Relaxed point defects in MgSnO3 (R-3)

Each is one defect in a periodic cell, named by the atoms that it adds and removes. Nearby atoms may have rearranged, and its site needn't be the most stable one. Unless it was free, the lattice is the bulk crystal's, which may come from another functional.

One O vacancy (Mg16O47Sn16), relaxed in r2SCAN:
79
Lattice="5.2654 9.12 0 0 -18.24 0 0 6.08 -9.4013" pbc="T T T"
Sn 5.254 9.112 -9.159
Sn 2.636 -4.556 -9.11
Sn 5.26 -0.001 -9.131
Sn 2.65 4.543 -9.15
O 1.029 -1.513 -8.268
O 0.768 1.637 -8.254
O 3.44 8.951 -8.256
O 1.026 -10.625 -8.227
O 0.765 -7.469 -8.241
O 3.7 -6.044 -8.223
O 0.812 -4.723 -8.237
O 3.415 -2.881 -8.205
O 3.434 -0.177 -8.228
O 3.69 3.059 -8.248
O 0.84 4.353 -8.245
O 3.381 6.211 -8.24
Mg 0.057 -12.248 -7.453
Mg 2.635 -7.604 -7.37
Mg 2.632 1.535 -7.363
Mg 5.233 6.062 -7.387
Mg 2.475 -1.496 -6.803
Mg 5.262 3.027 -6.711
Mg 2.639 7.619 -6.72
Mg 5.26 12.155 -6.714
O 1.842 -8.948 -5.88
O 1.867 -6.196 -5.874
O 4.456 -4.287 -5.878
O 1.584 -3.051 -5.861
O 1.804 0.158 -5.859
O 4.187 1.522 -5.858
O 4.447 4.731 -5.865
O 1.564 6.069 -5.864
O 4.501 7.471 -5.861
O 1.843 2.905 -5.849
O 4.207 10.635 -5.849
Sn 5.176 -0.18 -5.136
Sn 2.639 -4.553 -4.975
Sn 2.631 4.553 -4.971
Sn 5.246 9.142 -4.957
Sn 0.042 -12.135 -4.374
Sn 2.567 -7.62 -4.44
Sn 2.654 1.509 -4.422
Sn 5.26 6.087 -4.436
O 0.752 -7.806 -3.599
O 3.391 -5.944 -3.563
O 1.051 -4.532 -3.556
O 3.445 -3.179 -3.567
O 1.047 -13.667 -3.54
O 3.677 -9.08 -3.533
O 0.75 -1.38 -3.538
O 3.646 0.01 -3.518
O 0.82 1.357 -3.539
O 3.394 3.188 -3.542
O 3.44 5.916 -3.549
O 0.816 -10.537 -3.441
Mg 2.659 -10.642 -2.651
Mg 5.254 -6.094 -2.686
Mg 2.614 -1.514 -2.679
Mg 5.265 3.008 -2.719
Mg 0.001 -9.129 -2.102
Mg 2.626 -4.567 -2.032
Mg 2.633 4.547 -2.022
Mg 5.265 9.121 -2.028
O 4.455 -7.438 -1.154
O 1.58 -6.117 -1.174
O 4.492 -4.701 -1.159
O 1.819 -2.887 -1.169
O 4.218 -1.552 -1.157
O 4.446 1.674 -1.168
O 1.574 3.004 -1.15
O 4.496 4.419 -1.168
O 1.848 -12.018 -1.121
O 1.873 -9.265 -1.139
O 1.844 -0.149 -1.139
O 4.224 7.583 -1.131
Sn 0.012 -12.163 -0.269
Sn 2.634 -7.603 -0.286
Sn 0.003 -3.055 -0.271
Sn 2.629 1.509 -0.271
